Relaxed structures: AuZn3 with Sn on 7 of 24 Zn sites

The cell and atoms relaxed within their starting symmetry. The learned potential PET-MAD chose the sites of any additives.

The crystal (Au8Sn7Zn17), relaxed in r2SCAN:
32
Lattice="9.497 -0.6225 0.3969 -0.5992 8.131 0.0739 0.3954 0.066 7.8362" pbc="T T T"
Sn 0.663 6.326 0.168
Au 5.042 1.576 0.387
Au 4.612 5.782 0.357
Zn 7.72 2.166 0.476
Sn 2.9 3.519 0.92
Zn 6.529 -0.258 1.584
Zn 3.003 7.543 1.592
Zn 5.715 3.701 1.892
Au 8.324 4.051 2.23
Zn 8.096 6.695 2.668
Sn 1.363 0.92 2.934
Sn 1.494 5.165 2.945
Zn 4.933 1.339 3.032
Zn 4.653 5.908 2.973
Sn 8.434 1.954 3.989
Au 6.84 -0.356 4.174
Au 4.579 3.588 4.334
Zn 6.864 4.926 4.283
Au 2.853 7.467 4.253
Zn 2.936 1.688 5.278
Sn 8.801 6.655 5.515
Zn 5.661 1.555 5.56
Zn 4.636 5.947 5.587
Sn 2.16 4.465 5.827
Zn 0.516 2.268 6.062
Au 8.478 3.79 6.141
Zn 5.891 3.838 6.741
Zn 6.878 -0.345 6.791
Zn 3.438 7.832 6.846
Zn 2.229 1.208 7.874
Au 9.193 -0.185 8.056
Zn 7.609 5.427 8.085
